Relaxed structures: Cmcm Y3Ge4(001) on I4/mmm Bi2O2Te(101)

5 cells of Y3Ge4(001) on 4 of Bi2O2Te(101), with [310] along [010]; the film is strained by +2.2% and −4.2% in the plane and +1.0% along its normal. The learned potential PET-MAD placed the film on the substrate, for up to three pairs of terminations. DFT then relaxed up to 6 Å on each side of the interface, with the rest of the substrate held and the rest of the film rigid, and the same atoms of each slab alone.

The interface (48 Bi, 40 Ge, 48 O, 24 Te and 30 Y atoms), relaxed in r2SCAN+rVV10:
190
Lattice="-7.9593 0 0 0 -13.3053 0 0 0 50.4" pbc="T T F"
Bi -3.989 -11.806 7.068
Bi -0.01 -11.806 7.068
Bi -5.979 -5.154 7.068
Bi -1.999 -5.154 7.068
O -5.971 -10.66 7.325
O -1.991 -10.66 7.325
O -3.981 -4.007 7.325
O -0.001 -4.007 7.325
Te -3.979 -7.37 7.999
Te 0.001 -7.37 7.999
Te -5.969 -0.717 7.999
Te -1.989 -0.717 7.999
O -3.98 -11.046 9.114
O 0 -11.046 9.114
O -5.97 -4.393 9.114
O -1.99 -4.393 9.114
Bi -5.971 -9.888 9.346
Bi -1.991 -9.888 9.346
Bi -3.981 -3.235 9.346
Bi -0.002 -3.235 9.346
Bi -3.98 -12.829 10.665
Bi -0.001 -12.829 10.665
Bi -5.97 -6.176 10.665
Bi -1.99 -6.176 10.665
O -5.968 -11.606 10.973
O -1.988 -11.606 10.973
O -7.958 -4.953 10.973
O -3.978 -4.953 10.973
Te -3.98 -8.544 11.907
Te 0 -8.544 11.907
Te -5.97 -1.891 11.907
Te -1.99 -1.891 11.907
O -3.98 -12.168 12.856
O 0 -12.168 12.856
O -5.97 -5.515 12.856
O -1.99 -5.515 12.856
Bi -5.97 -10.995 13.224
Bi -1.99 -10.995 13.224
Bi -3.98 -4.343 13.224
Bi 0 -4.343 13.224
Bi -5.97 -7.283 14.388
Bi -1.99 -7.283 14.388
Bi -3.98 -0.63 14.388
Bi 0 -0.63 14.388
O -5.97 -12.763 14.755
O -1.99 -12.763 14.755
O -3.98 -6.11 14.755
O 0 -6.11 14.755
Te -3.98 -9.734 15.705
Te 0 -9.734 15.705
Te -5.97 -3.082 15.705
Te -1.99 -3.082 15.705
O -5.97 -6.705 16.654
O -1.99 -6.705 16.654
O -3.98 -0.053 16.654
O 0 -0.053 16.654
Bi -5.97 -12.185 17.021
Bi -1.99 -12.185 17.021
Bi -3.98 -5.533 17.021
Bi 0 -5.533 17.021
Bi -5.97 -8.473 18.185
Bi -1.99 -8.473 18.185
Bi -3.98 -1.821 18.185
Bi 0 -1.821 18.185
O -3.98 -7.301 18.553
O 0 -7.301 18.553
O -5.97 -0.648 18.553
O -1.99 -0.648 18.553
Te -3.98 -10.925 19.502
Te 0 -10.925 19.502
Te -5.97 -4.272 19.502
Te -1.99 -4.272 19.502
O -5.97 -7.896 20.451
O -1.99 -7.896 20.451
O -3.98 -1.243 20.451
O 0 -1.243 20.451
Bi -3.98 -6.723 20.819
Bi 0 -6.723 20.819
Bi -5.97 -0.07 20.819
Bi -1.99 -0.07 20.819
Bi -5.97 -9.664 21.983
Bi -1.99 -9.664 21.983
Bi -3.98 -3.011 21.983
Bi 0 -3.011 21.983
O -3.98 -8.491 22.35
O 0 -8.491 22.35
O -5.97 -1.838 22.35
O -1.99 -1.838 22.35
Te -7.903 -12.054 23.274
Te -5.973 -5.491 23.282
Te -3.972 -12.072 23.35
Te -1.952 -5.473 23.374
O -5.951 -9.007 24.15
O -0.035 -2.362 24.189
O -1.963 -9.01 24.252
O -3.98 -2.446 24.259
Bi -4.01 -7.899 24.515
Bi -7.869 -7.817 24.479
Bi -6.113 -1.259 24.529
Bi -1.954 -1.342 24.686
Bi -1.929 -10.776 25.742
Bi -5.959 -11.011 25.811
Bi -3.957 -4.123 25.764
O -4.002 -9.647 26.033
O -6.012 -2.961 26.016
O -7.787 -9.657 26.069
O -2.1 -2.974 26.195
Bi 0 -3.953 26.607
Te -7.878 -13.271 27.073
Te -6.071 -6.597 27.217
Te -3.709 -12.718 27.601
O -1.882 -9.897 27.746
Te -2.167 -6.399 27.902
O -4.558 -3.874 27.978
Bi -5.559 -1.83 28.046
Bi -7.813 -8.862 28.111
Bi -3.801 -8.985 28.161
O -6.083 -10.173 28.402
O -7.457 -3.143 28.577
Bi -2.346 -2.475 29.396
Y -4.354 -4.986 29.701
Y -2.563 -12.73 30.432
Y -5.88 -10.309 30.541
Y -7.497 -2.249 30.611
Y -1.183 -7.397 30.718
Ge -6.213 -7.301 30.775
Ge -7.683 -12.597 30.912
Ge -2.878 -9.835 30.922
Ge -4.575 -1.708 30.886
Ge -1.314 -4.556 30.977
Ge -5.479 -3.147 32.727
Ge -3.936 -11.07 32.795
Ge -7.128 -8.427 32.825
Ge -2.445 -5.687 32.831
Y -5.678 -13.282 32.93
Y -0.888 -10.657 32.907
Y -4.135 -7.967 32.859
Y -7.238 -5.338 32.871
Y -2.499 -2.634 32.888
Ge -0.747 -0.394 32.877
Ge -7.713 -12.505 34.904
Ge -2.958 -9.832 34.862
Ge -6.13 -7.173 34.875
Ge -1.325 -4.53 34.878
Ge -4.555 -1.861 34.865
Y -2.692 -12.846 35.105
Y -5.88 -10.174 35.108
Y -1.112 -7.519 35.083
Y -4.282 -4.85 35.112
Y -7.474 -2.205 35.085
Ge -5.406 -12.905 36.434
Ge -0.63 -10.244 36.434
Ge -3.814 -7.583 36.434
Ge -6.998 -4.922 36.434
Ge -2.222 -2.261 36.434
Y -0.12 -12.947 37.804
Y -3.304 -10.286 37.804
Y -6.488 -7.625 37.804
Y -1.712 -4.964 37.804
Y -4.896 -2.303 37.804
Ge -3.061 -13.292 38.015
Ge -6.245 -10.63 38.015
Ge -1.469 -7.969 38.015
Ge -4.653 -5.308 38.015
Ge -7.837 -2.647 38.015
Y -5.102 -12.512 39.985
Y -0.326 -9.851 39.985
Y -3.51 -7.189 39.985
Y -6.693 -4.528 39.985
Y -1.918 -1.867 39.985
Ge -2.064 -12.039 40.063
Ge -5.247 -9.377 40.063
Ge -0.472 -6.716 40.063
Ge -3.655 -4.055 40.063
Ge -6.839 -1.394 40.063
Ge -3.072 -13.297 42.017
Ge -6.256 -10.636 42.017
Ge -1.48 -7.974 42.017
Ge -4.664 -5.313 42.017
Ge -7.848 -2.652 42.017
Y -0.103 -12.924 42.259
Y -3.286 -10.262 42.259
Y -6.47 -7.601 42.259
Y -1.695 -4.94 42.259
Y -4.878 -2.279 42.259
Ge -5.093 -12.486 43.331
Ge -0.317 -9.825 43.331
Ge -3.501 -7.164 43.331
Ge -6.685 -4.503 43.331
Ge -1.909 -1.842 43.331

The strained slab of Cmcm Y3Ge4(001) alone (40 Ge and 30 Y atoms), relaxed in r2SCAN+rVV10:
70
Lattice="-7.9593 0 0 0 -13.3053 0 0 0 25.6" pbc="T T F"
Y -2.677 -12.83 6.561
Ge -7.717 -12.551 6.569
Y -5.861 -10.169 6.561
Ge -2.942 -9.89 6.569
Y -1.085 -7.507 6.561
Ge -6.125 -7.229 6.569
Y -4.269 -4.846 6.561
Ge -1.35 -4.568 6.569
Y -7.453 -2.185 6.561
Ge -4.534 -1.907 6.569
Ge -3.911 -11.084 8.565
Ge -7.095 -8.423 8.565
Ge -2.319 -5.761 8.565
Ge -5.503 -3.1 8.565
Ge -0.728 -0.439 8.565
Y -0.884 -10.648 8.655
Y -4.068 -7.987 8.655
Y -7.252 -5.326 8.655
Y -2.476 -2.665 8.655
Y -5.66 -0.004 8.655
Ge -7.686 -12.487 10.647
Ge -2.91 -9.826 10.647
Ge -6.094 -7.165 10.647
Ge -1.318 -4.504 10.647
Ge -4.502 -1.843 10.647
Y -2.657 -12.826 10.842
Y -5.841 -10.165 10.842
Y -1.065 -7.504 10.842
Y -4.249 -4.843 10.842
Y -7.433 -2.182 10.842
Ge -5.363 -12.886 12.184
Ge -0.588 -10.224 12.184
Ge -3.771 -7.563 12.184
Ge -6.955 -4.902 12.184
Ge -2.179 -2.241 12.184
Y -0.078 -12.928 13.553
Y -3.261 -10.267 13.553
Y -6.445 -7.606 13.553
Y -1.67 -4.945 13.553
Y -4.853 -2.284 13.553
Ge -3.019 -13.272 13.764
Ge -6.202 -10.611 13.764
Ge -1.427 -7.95 13.764
Ge -4.61 -5.289 13.764
Ge -7.794 -2.628 13.764
Y -5.059 -12.492 15.735
Y -0.283 -9.831 15.735
Y -3.467 -7.17 15.735
Y -6.651 -4.509 15.735
Y -1.875 -1.848 15.735
Ge -2.021 -12.019 15.813
Ge -5.205 -9.358 15.813
Ge -0.429 -6.697 15.813
Ge -3.613 -4.036 15.813
Ge -6.796 -1.375 15.813
Ge -3.029 -13.277 17.766
Ge -6.213 -10.616 17.766
Ge -1.438 -7.955 17.766
Ge -4.621 -5.294 17.766
Ge -7.805 -2.633 17.766
Y -0.06 -12.904 18.009
Y -3.244 -10.243 18.009
Y -6.428 -7.582 18.009
Y -1.652 -4.921 18.009
Y -4.836 -2.26 18.009
Ge -5.05 -12.467 19.081
Ge -0.275 -9.806 19.081
Ge -3.458 -7.145 19.081
Ge -6.642 -4.484 19.081
Ge -1.867 -1.823 19.081

The interface (48 Bi, 40 Ge, 48 O, 24 Te and 30 Y atoms), relaxed in r2SCAN+rVV10:
190
Lattice="-7.9593 0 0 0 -13.3053 0 0 0 50.4" pbc="T T F"
Bi -3.989 -11.806 7.155
Bi -0.01 -11.806 7.155
Bi -5.979 -5.154 7.155
Bi -1.999 -5.154 7.155
O -5.971 -10.66 7.412
O -1.991 -10.66 7.412
O -3.981 -4.007 7.412
O -0.001 -4.007 7.412
Te -3.979 -7.37 8.086
Te 0.001 -7.37 8.086
Te -5.969 -0.717 8.086
Te -1.989 -0.717 8.086
O -3.98 -11.046 9.202
O 0 -11.046 9.202
O -5.97 -4.393 9.202
O -1.99 -4.393 9.202
Bi -5.971 -9.888 9.433
Bi -1.991 -9.888 9.433
Bi -3.981 -3.235 9.433
Bi -0.002 -3.235 9.433
Bi -3.98 -12.829 10.752
Bi -0.001 -12.829 10.752
Bi -5.97 -6.176 10.752
Bi -1.99 -6.176 10.752
O -5.968 -11.606 11.061
O -1.988 -11.606 11.061
O -7.958 -4.953 11.061
O -3.978 -4.953 11.061
Te -3.98 -8.544 11.994
Te 0 -8.544 11.994
Te -5.97 -1.891 11.994
Te -1.99 -1.891 11.994
O -3.98 -12.168 12.944
O 0 -12.168 12.944
O -5.97 -5.515 12.944
O -1.99 -5.515 12.944
Bi -5.97 -10.995 13.311
Bi -1.99 -10.995 13.311
Bi -3.98 -4.343 13.311
Bi 0 -4.343 13.311
Bi -5.97 -7.283 14.475
Bi -1.99 -7.283 14.475
Bi -3.98 -0.63 14.475
Bi 0 -0.63 14.475
O -5.97 -12.763 14.842
O -1.99 -12.763 14.842
O -3.98 -6.11 14.842
O 0 -6.11 14.842
Te -3.98 -9.734 15.792
Te 0 -9.734 15.792
Te -5.97 -3.082 15.792
Te -1.99 -3.082 15.792
O -5.97 -6.705 16.741
O -1.99 -6.705 16.741
O -3.98 -0.053 16.741
O 0 -0.053 16.741
Bi -5.97 -12.185 17.109
Bi -1.99 -12.185 17.109
Bi -3.98 -5.533 17.109
Bi 0 -5.533 17.109
Bi -5.97 -8.473 18.272
Bi -1.99 -8.473 18.272
Bi -3.98 -1.821 18.272
Bi 0 -1.821 18.272
O -3.98 -7.301 18.64
O 0 -7.301 18.64
O -5.97 -0.648 18.64
O -1.99 -0.648 18.64
Te -3.98 -10.925 19.589
Te 0 -10.925 19.589
Te -5.97 -4.272 19.589
Te -1.99 -4.272 19.589
O -5.97 -7.896 20.539
O -1.99 -7.896 20.539
O -3.98 -1.243 20.539
O 0 -1.243 20.539
Bi -3.98 -6.723 20.906
Bi 0 -6.723 20.906
Bi -5.97 -0.07 20.906
Bi -1.99 -0.07 20.906
Bi -5.97 -9.664 22.07
Bi -1.99 -9.664 22.07
Bi -3.98 -3.011 22.07
Bi 0 -3.011 22.07
O -3.98 -8.491 22.437
O 0 -8.491 22.437
O -5.97 -1.838 22.437
O -1.99 -1.838 22.437
Te -3.983 -12.143 23.35
Te -7.94 -12.116 23.433
Te -5.942 -5.366 23.4
Te -2.027 -5.417 23.498
O -5.983 -8.987 24.205
O -7.928 -2.353 24.339
O -3.976 -2.377 24.291
O -2.018 -9.055 24.368
Bi -4.072 -7.977 24.64
Bi -5.942 -1.149 24.588
Bi -7.877 -7.995 24.705
Bi -1.97 -1.23 24.699
Bi -3.936 -4.105 25.687
Bi -7.939 -4.04 25.895
Bi -1.995 -10.714 25.984
O -1.972 -3.012 26.101
O -7.93 -9.64 26.184
O -4.14 -9.625 26.191
O -5.93 -2.904 26.159
Bi -6.086 -11.04 26.373
Te -5.915 -6.587 27.086
Te -3.945 -13.253 27.181
Te -0.208 -12.837 27.765
O -2.119 -9.721 27.884
O -7.741 -3.579 28.069
Bi -4.12 -8.743 28.275
Bi -6.147 -1.931 28.28
O -5.785 -10.253 28.474
Bi -0.267 -8.739 28.629
Te -1.944 -6.238 28.629
Bi -1.74 -2.413 29.067
O -5.098 -3.702 29.236
Y -6.83 -4.973 29.619
Ge -3.749 -13.276 30.051
Y -5.932 -10.624 30.655
Y -0.954 -13.083 31.007
Ge -5.967 -7.617 30.98
Ge -1.641 -4.452 31.038
Ge -7.495 -2.289 31.02
Ge -0.954 -10.024 31.052
Y -4.374 -2.935 31.101
Y -2.905 -7.735 31.214
Ge -5.897 -0.224 31.41
Ge -3.163 -11.12 31.468
Ge -5.065 -5.567 32.312
Ge -0.293 -7.737 32.676
Ge -1.941 -2.28 32.831
Y -3.79 -0.009 33.655
Y -2.19 -5.334 33.752
Y -7.023 -2.758 33.788
Y -0.592 -10.642 33.858
Y -5.431 -8.116 33.87
Ge -5.661 -11.053 33.995
Ge -7.202 -5.69 34.018
Ge -0.752 -0.292 34.012
Ge -2.5 -8.398 34.072
Ge -4.096 -3.051 34.079
Y -6.752 -12.93 36.013
Ge -1.833 -12.477 36.013
Y -3.568 -10.269 36.013
Ge -6.608 -9.816 36.013
Y -0.384 -7.608 36.013
Ge -3.425 -7.155 36.013
Y -5.16 -4.947 36.013
Ge -0.241 -4.493 36.013
Y -1.976 -2.286 36.013
Ge -5.017 -1.833 36.013
Ge -5.609 -11.038 38.023
Ge -2.425 -8.377 38.023
Ge -7.201 -5.716 38.023
Ge -4.017 -3.055 38.023
Ge -0.833 -0.394 38.023
Y -0.59 -10.692 38.238
Y -5.366 -8.031 38.238
Y -2.182 -5.37 38.238
Y -6.958 -2.709 38.238
Y -3.774 -0.048 38.238
Ge -3.272 -10.66 39.608
Ge -0.088 -7.999 39.608
Ge -4.864 -5.338 39.608
Ge -1.68 -2.677 39.608
Ge -6.455 -0.016 39.608
Y -1.173 -13.299 40.971
Y -5.949 -10.638 40.971
Y -2.765 -7.977 40.971
Y -7.541 -5.315 40.971
Y -4.357 -2.654 40.971
Ge -4.119 -12.954 41.192
Ge -0.935 -10.293 41.192
Ge -5.711 -7.632 41.192
Ge -2.527 -4.971 41.192
Ge -7.302 -2.31 41.192
Ge -7.955 -11.441 43.232
Y -2.945 -11.11 43.206
Ge -4.771 -8.779 43.232
Y -7.721 -8.449 43.206
Ge -1.588 -6.118 43.232
Y -4.537 -5.788 43.206
Ge -6.363 -3.457 43.232
Y -1.353 -3.127 43.206
Ge -3.18 -0.796 43.232
Y -6.129 -0.466 43.206

The strained slab of Cmcm Y3Ge4(001) alone (40 Ge and 30 Y atoms), relaxed in r2SCAN+rVV10:
70
Lattice="-7.9593 0 0 0 -13.3053 0 0 0 25.6" pbc="T T F"
Ge -4.037 -13.088 6.52
Ge -0.853 -10.427 6.52
Ge -5.629 -7.766 6.52
Ge -2.445 -5.105 6.52
Ge -7.221 -2.444 6.52
Y -5.891 -10.733 7.017
Y -2.708 -8.072 7.017
Y -7.483 -5.411 7.017
Y -4.299 -2.75 7.017
Y -1.116 -0.089 7.017
Ge -3.04 -11.01 7.788
Ge -7.816 -8.349 7.788
Ge -4.632 -5.688 7.788
Ge -1.448 -3.027 7.788
Ge -6.224 -0.365 7.788
Y -0.617 -10.698 9.657
Y -5.393 -8.037 9.657
Y -2.209 -5.376 9.657
Y -6.984 -2.715 9.657
Y -3.801 -0.054 9.657
Ge -5.638 -11.023 9.945
Ge -2.454 -8.362 9.945
Ge -7.23 -5.701 9.945
Ge -4.046 -3.04 9.945
Ge -0.862 -0.379 9.945
Y -6.782 -12.914 11.873
Ge -1.863 -12.46 11.873
Y -3.598 -10.253 11.873
Ge -6.638 -9.799 11.873
Y -0.414 -7.592 11.873
Ge -3.454 -7.138 11.873
Y -5.19 -4.931 11.873
Ge -0.271 -4.477 11.873
Y -2.006 -2.27 11.873
Ge -5.046 -1.816 11.873
Ge -5.639 -11.021 13.883
Ge -2.455 -8.36 13.883
Ge -7.231 -5.699 13.883
Ge -4.047 -3.038 13.883
Ge -0.863 -0.377 13.883
Y -0.62 -10.675 14.097
Y -5.396 -8.014 14.097
Y -2.212 -5.353 14.097
Y -6.987 -2.692 14.097
Y -3.804 -0.031 14.097
Ge -3.302 -10.644 15.468
Ge -0.118 -7.983 15.468
Ge -4.894 -5.322 15.468
Ge -1.71 -2.661 15.468
Ge -6.485 0 15.468
Y -1.203 -13.282 16.831
Y -5.978 -10.621 16.831
Y -2.795 -7.96 16.831
Y -7.57 -5.299 16.831
Y -4.387 -2.638 16.831
Ge -4.149 -12.937 17.052
Ge -0.965 -10.276 17.052
Ge -5.74 -7.615 17.052
Ge -2.557 -4.954 17.052
Ge -7.332 -2.293 17.052
Ge -0.026 -11.424 19.092
Y -2.975 -11.094 19.066
Ge -4.801 -8.763 19.092
Y -7.75 -8.433 19.066
Ge -1.617 -6.102 19.092
Y -4.567 -5.772 19.066
Ge -6.393 -3.441 19.092
Y -1.383 -3.111 19.066
Ge -3.209 -0.78 19.092
Y -6.159 -0.45 19.066

The interface (48 Bi, 40 Ge, 48 O, 24 Te and 30 Y atoms), relaxed in r2SCAN+rVV10:
190
Lattice="-7.9593 0 0 0 -13.3053 0 0 0 50.4" pbc="T T F"
Bi -3.989 -11.806 7.186
Bi -0.01 -11.806 7.186
Bi -5.979 -5.154 7.186
Bi -1.999 -5.154 7.186
O -5.971 -10.66 7.443
O -1.991 -10.66 7.443
O -3.981 -4.007 7.443
O -0.001 -4.007 7.443
Te -3.979 -7.37 8.117
Te 0.001 -7.37 8.117
Te -5.969 -0.717 8.117
Te -1.989 -0.717 8.117
O -3.98 -11.046 9.233
O 0 -11.046 9.233
O -5.97 -4.393 9.233
O -1.99 -4.393 9.233
Bi -5.971 -9.888 9.464
Bi -1.991 -9.888 9.464
Bi -3.981 -3.235 9.464
Bi -0.002 -3.235 9.464
Bi -3.98 -12.829 10.783
Bi -0.001 -12.829 10.783
Bi -5.97 -6.176 10.783
Bi -1.99 -6.176 10.783
O -5.968 -11.606 11.092
O -1.988 -11.606 11.092
O -7.958 -4.953 11.092
O -3.978 -4.953 11.092
Te -3.98 -8.544 12.026
Te 0 -8.544 12.026
Te -5.97 -1.891 12.026
Te -1.99 -1.891 12.026
O -3.98 -12.168 12.975
O 0 -12.168 12.975
O -5.97 -5.515 12.975
O -1.99 -5.515 12.975
Bi -5.97 -10.995 13.342
Bi -1.99 -10.995 13.342
Bi -3.98 -4.343 13.342
Bi 0 -4.343 13.342
Bi -5.97 -7.283 14.506
Bi -1.99 -7.283 14.506
Bi -3.98 -0.63 14.506
Bi 0 -0.63 14.506
O -5.97 -12.763 14.874
O -1.99 -12.763 14.874
O -3.98 -6.11 14.874
O 0 -6.11 14.874
Te -3.98 -9.734 15.823
Te 0 -9.734 15.823
Te -5.97 -3.082 15.823
Te -1.99 -3.082 15.823
O -5.97 -6.705 16.772
O -1.99 -6.705 16.772
O -3.98 -0.053 16.772
O 0 -0.053 16.772
Bi -5.97 -12.185 17.14
Bi -1.99 -12.185 17.14
Bi -3.98 -5.533 17.14
Bi 0 -5.533 17.14
Bi -5.97 -8.473 18.304
Bi -1.99 -8.473 18.304
Bi -3.98 -1.821 18.304
Bi 0 -1.821 18.304
O -3.98 -7.301 18.671
O 0 -7.301 18.671
O -5.97 -0.648 18.671
O -1.99 -0.648 18.671
Te -3.98 -10.925 19.62
Te 0 -10.925 19.62
Te -5.97 -4.272 19.62
Te -1.99 -4.272 19.62
O -5.97 -7.896 20.57
O -1.99 -7.896 20.57
O -3.98 -1.243 20.57
O 0 -1.243 20.57
Bi -3.98 -6.723 20.937
Bi 0 -6.723 20.937
Bi -5.97 -0.07 20.937
Bi -1.99 -0.07 20.937
Bi -5.97 -9.664 22.101
Bi -1.99 -9.664 22.101
Bi -3.98 -3.011 22.101
Bi 0 -3.011 22.101
O -3.98 -8.491 22.469
O 0 -8.491 22.469
O -5.97 -1.838 22.469
O -1.99 -1.838 22.469
Te -3.98 -12.138 23.415
Te -0.007 -12.127 23.381
Te -5.969 -5.445 23.444
Te -1.984 -5.446 23.373
O -1.973 -8.986 24.283
O -7.952 -2.341 24.336
O -5.975 -9.015 24.362
O -4.005 -2.361 24.379
Bi -3.904 -7.872 24.628
Bi -6.013 -1.187 24.64
Bi -1.948 -1.175 24.595
Bi -0.068 -7.858 24.651
Bi -5.947 -10.689 25.957
Bi -3.985 -4.017 25.985
O -3.95 -9.609 26.105
Bi -0.059 -4.061 26.103
O -1.999 -2.961 26.071
Bi -1.967 -10.826 26.187
O -0.012 -9.581 26.213
O -5.973 -2.906 26.244
Te -1.889 -6.532 27.245
Te -7.941 -13.064 27.327
O -5.916 -9.817 27.945
Te -4.057 -12.807 28.031
O -3.967 -3.154 27.99
O -1.992 -9.928 28.12
O -0.053 -3.179 28.057
Bi -2.054 -1.881 28.219
Bi -3.971 -8.712 28.271
Bi -7.904 -8.85 28.398
Bi -5.979 -2.201 28.394
Te -6.036 -6.308 28.521
Ge -7.272 -12.134 30.332
Ge -0.982 -6.569 30.529
Ge -5.498 -4.105 30.67
Ge -3.909 -9.495 31.005
Y -4.208 -12.456 31.15
Ge -2.222 -1.58 31.057
Y -5.828 -7.079 31.558
Ge -6.181 -10.093 31.728
Y -1.05 -9.731 31.674
Y -2.641 -4.42 31.766
Y -7.378 -1.738 31.843
Ge -1.26 -12.696 31.888
Ge -4.51 -2.007 31.875
Ge -2.853 -7.407 32.015
Ge -7.621 -4.768 31.981
Ge -2.213 -11.515 33.925
Ge -6.958 -8.862 33.863
Ge -3.832 -6.179 33.93
Ge -0.621 -3.536 33.944
Ge -5.365 -0.811 33.923
Y -7.139 -11.94 33.969
Y -3.971 -9.308 34.025
Y -0.755 -6.66 34.005
Y -5.536 -3.954 34.012
Y -2.371 -1.284 34.028
Ge -1.214 -12.736 35.956
Ge -5.989 -10.075 35.956
Ge -2.806 -7.414 35.956
Ge -7.581 -4.753 35.956
Ge -4.398 -2.092 35.956
Y -4.154 -12.39 36.171
Y -0.97 -9.729 36.171
Y -5.746 -7.068 36.171
Y -2.562 -4.407 36.171
Y -7.338 -1.746 36.171
Ge -6.838 -12.342 37.529
Ge -3.654 -9.681 37.529
Ge -0.47 -7.02 37.529
Ge -5.246 -4.359 37.529
Ge -2.062 -1.698 37.529
Y -1.557 -12.318 38.9
Y -6.332 -9.657 38.9
Y -3.148 -6.996 38.9
Y -7.924 -4.335 38.9
Y -4.74 -1.674 38.9
Ge -4.495 -11.976 39.091
Ge -1.311 -9.315 39.091
Ge -6.087 -6.654 39.091
Ge -2.903 -3.993 39.091
Ge -7.679 -1.332 39.091
Y -6.521 -12.779 41.106
Y -3.337 -10.118 41.106
Y -0.154 -7.457 41.106
Y -4.929 -4.795 41.106
Y -1.746 -2.134 41.106
Ge -3.491 -13.216 41.154
Ge -0.307 -10.555 41.154
Ge -5.083 -7.894 41.154
Ge -1.899 -5.233 41.154
Ge -6.675 -2.572 41.154
Y -1.57 -12.291 43.197
Ge -4.485 -12.015 43.177
Y -6.346 -9.63 43.197
Ge -1.301 -9.354 43.177
Y -3.162 -6.969 43.197
Ge -6.077 -6.693 43.177
Y -7.938 -4.308 43.197
Ge -2.893 -4.032 43.177
Y -4.754 -1.647 43.197
Ge -7.669 -1.371 43.177

The strained slab of Cmcm Y3Ge4(001) alone (40 Ge and 30 Y atoms), relaxed in r2SCAN+rVV10:
70
Lattice="-7.9593 0 0 0 -13.3053 0 0 0 25.6" pbc="T T F"
Ge -7.165 -12.021 6.558
Ge -3.983 -9.358 6.557
Ge -0.798 -6.7 6.558
Ge -5.573 -4.04 6.558
Ge -2.389 -1.379 6.559
Y -4.217 -12.401 7.631
Y -1.034 -9.74 7.631
Y -5.809 -7.079 7.632
Y -2.625 -4.417 7.632
Y -7.401 -1.757 7.632
Ge -1.264 -12.764 7.823
Ge -6.038 -10.104 7.827
Ge -2.855 -7.443 7.826
Ge -7.631 -4.78 7.823
Ge -4.448 -2.119 7.823
Ge -2.218 -11.517 9.796
Ge -6.994 -8.855 9.795
Ge -3.81 -6.194 9.796
Ge -0.626 -3.533 9.796
Ge -5.401 -0.872 9.796
Y -7.149 -11.979 9.916
Y -3.965 -9.318 9.916
Y -0.781 -6.656 9.916
Y -5.557 -3.995 9.916
Y -2.373 -1.334 9.916
Ge -1.236 -12.753 11.841
Ge -6.012 -10.092 11.841
Ge -2.828 -7.431 11.841
Ge -7.604 -4.769 11.841
Ge -4.42 -2.108 11.841
Y -4.177 -12.407 12.056
Y -0.993 -9.745 12.056
Y -5.769 -7.085 12.056
Y -2.585 -4.423 12.056
Y -7.361 -1.762 12.056
Ge -6.861 -12.358 13.414
Ge -3.677 -9.697 13.414
Ge -0.493 -7.036 13.414
Ge -5.269 -4.375 13.414
Ge -2.085 -1.714 13.414
Y -1.579 -12.335 14.785
Y -6.355 -9.674 14.785
Y -3.171 -7.013 14.785
Y -7.947 -4.351 14.785
Y -4.763 -1.69 14.785
Ge -4.517 -11.993 14.976
Ge -1.334 -9.332 14.976
Ge -6.109 -6.67 14.976
Ge -2.926 -4.01 14.976
Ge -7.701 -1.348 14.976
Ge -3.514 -13.233 17.039
Y -6.544 -12.795 16.991
Ge -0.33 -10.572 17.039
Y -3.36 -10.134 16.991
Ge -5.105 -7.911 17.039
Y -0.176 -7.473 16.991
Ge -1.922 -5.249 17.039
Y -4.952 -4.812 16.991
Ge -6.697 -2.588 17.039
Y -1.768 -2.151 16.991
Y -1.593 -12.308 19.082
Ge -4.507 -12.032 19.062
Y -6.369 -9.647 19.082
Ge -1.324 -9.371 19.062
Y -3.185 -6.986 19.082
Ge -6.099 -6.71 19.062
Y -0.001 -4.325 19.082
Ge -2.916 -4.049 19.062
Y -4.777 -1.663 19.082
Ge -7.691 -1.387 19.062
